Relaxed structures: P63/mmc Zr(0001) on F-43m InSb(111)A

9 cells of Zr(0001) on 4 of InSb(111)A, with [2-1-10] along [10-1]; the film is strained by −4.9% and −4.9% in the plane and +3.9% along its normal. The learned potential PET-MAD placed the film on the substrate, for up to three pairs of terminations. DFT then relaxed up to 6 Å on each side of the interface, with the rest of the substrate held and the rest of the film rigid, and the same atoms of each slab alone.

The strained slab of P63/mmc Zr(0001) alone (Zr45), relaxed in r2SCAN+rVV10:
45
Lattice="9.2313 0 0 -4.6157 7.9946 0 0 0 24" pbc="T T F"
Zr 3.031 0.524 6.675
Zr -1.585 3.187 6.672
Zr 3.032 5.851 6.69
Zr 6.097 0.444 7.059
Zr 0.016 0.515 7.075
Zr 1.483 3.111 7.062
Zr 4.631 3.182 7.075
Zr -3.13 5.774 7.061
Zr 0.013 5.846 7.074
Zr 7.647 1.499 9.437
Zr 3.032 4.162 9.447
Zr -1.584 6.832 9.441
Zr 1.567 1.389 9.54
Zr 4.513 1.379 9.47
Zr -0.104 4.043 9.469
Zr 6.184 4.054 9.54
Zr 1.565 6.719 9.542
Zr 4.515 6.709 9.474
Zr 0.003 0.48 12.231
Zr 3.08 0.48 12.231
Zr 6.157 0.48 12.231
Zr -1.536 3.145 12.231
Zr 1.541 3.145 12.231
Zr 4.618 3.145 12.231
Zr -3.074 5.809 12.231
Zr 0.003 5.809 12.231
Zr 3.08 5.809 12.231
Zr 1.531 1.365 14.919
Zr 4.608 1.365 14.919
Zr 7.686 1.365 14.919
Zr -0.007 4.03 14.919
Zr 3.07 4.03 14.919
Zr 6.147 4.03 14.919
Zr -1.546 6.695 14.919
Zr 1.531 6.695 14.919
Zr 4.608 6.695 14.919
Zr -0.121 0.454 17.423
Zr 2.956 0.454 17.423
Zr 6.033 0.454 17.423
Zr -1.66 3.118 17.423
Zr 1.417 3.118 17.423
Zr 4.495 3.118 17.423
Zr -3.198 5.783 17.423
Zr -0.121 5.783 17.423
Zr 2.956 5.783 17.423

The interface (In24Sb24Zr45), relaxed in r2SCAN+rVV10:
93
Lattice="9.2313 0 0 -4.6157 7.9946 0 0 0 48" pbc="T T F"
Sb 4.703 0.044 7.139
Sb 9.156 0.042 7.143
Sb 6.927 3.902 7.14
In 2.316 0.722 8.431
In 6.93 1.331 8.437
In -0.515 5.628 8.426
In 5.147 5.63 8.433
Sb 2.31 1.347 11.187
Sb 0.013 5.321 11.187
Sb 4.603 5.32 11.188
Sb 6.924 1.331 11.251
In 0 2.665 12.145
In 4.616 2.665 12.145
In -2.308 6.662 12.145
In 2.308 6.662 12.145
Sb 0 2.665 14.971
Sb 4.616 2.665 14.971
Sb -2.308 6.662 14.971
Sb 2.308 6.662 14.971
In 0 0 15.914
In 4.616 0 15.914
In -2.308 3.997 15.914
In 2.308 3.997 15.914
Sb 0 0 18.74
Sb 4.616 0 18.74
Sb -2.308 3.997 18.74
Sb 2.308 3.997 18.74
In 2.308 1.332 19.682
In 6.923 1.332 19.682
In 0 5.33 19.682
In 4.616 5.33 19.682
Sb 2.308 1.332 22.509
Sb 6.923 1.332 22.509
Sb 0 5.33 22.509
Sb 4.616 5.33 22.509
In -0.025 2.668 23.414
In 4.64 2.668 23.421
In 2.308 6.645 23.532
In -2.312 6.672 23.51
In 2.292 4.938 25.841
Sb -0.128 3.141 26.205
Sb 4.692 3.135 26.215
Sb -2.36 7.181 26.453
In -2.334 4.532 27.576
In 4.5 0.637 27.749
In 0.013 0.635 27.757
Sb 2.291 6.79 28.101
Sb 2.254 2.711 28.441
Zr -2.348 7.514 29.778
Zr 6.864 2.039 29.858
Zr 5.34 4.719 30.325
Zr -0.865 4.772 30.345
Zr 2.255 4.776 30.443
Zr 0.644 7.356 30.491
Zr 3.844 7.422 30.541
Zr 0.487 2.078 30.618
Zr 4.012 2.07 30.612
Zr 2.311 1.009 32.816
Zr 6.908 3.639 32.766
Zr 5.503 6.411 32.884
Zr -0.815 6.429 32.971
Zr 5.454 1.077 33.056
Zr 8.438 1.078 33.131
Zr 0.776 3.817 33.054
Zr 3.853 3.83 33.063
Zr 2.325 6.416 33.053
Zr 0.707 2.073 35.743
Zr 3.784 2.073 35.743
Zr 6.861 2.073 35.743
Zr -0.832 4.737 35.743
Zr 2.245 4.737 35.743
Zr 5.322 4.737 35.743
Zr -2.37 7.402 35.743
Zr 0.707 7.402 35.743
Zr 3.784 7.402 35.743
Zr 2.243 1.174 38.431
Zr 5.32 1.174 38.431
Zr 8.397 1.174 38.431
Zr 0.704 3.839 38.431
Zr 3.781 3.839 38.431
Zr 6.858 3.839 38.431
Zr -0.834 6.504 38.431
Zr 2.243 6.504 38.431
Zr 5.32 6.504 38.431
Zr 0.667 1.952 40.935
Zr 3.745 1.952 40.935
Zr 6.822 1.952 40.935
Zr -0.871 4.617 40.935
Zr 2.206 4.617 40.935
Zr 5.283 4.617 40.935
Zr -2.41 7.282 40.935
Zr 0.667 7.282 40.935
Zr 3.745 7.282 40.935
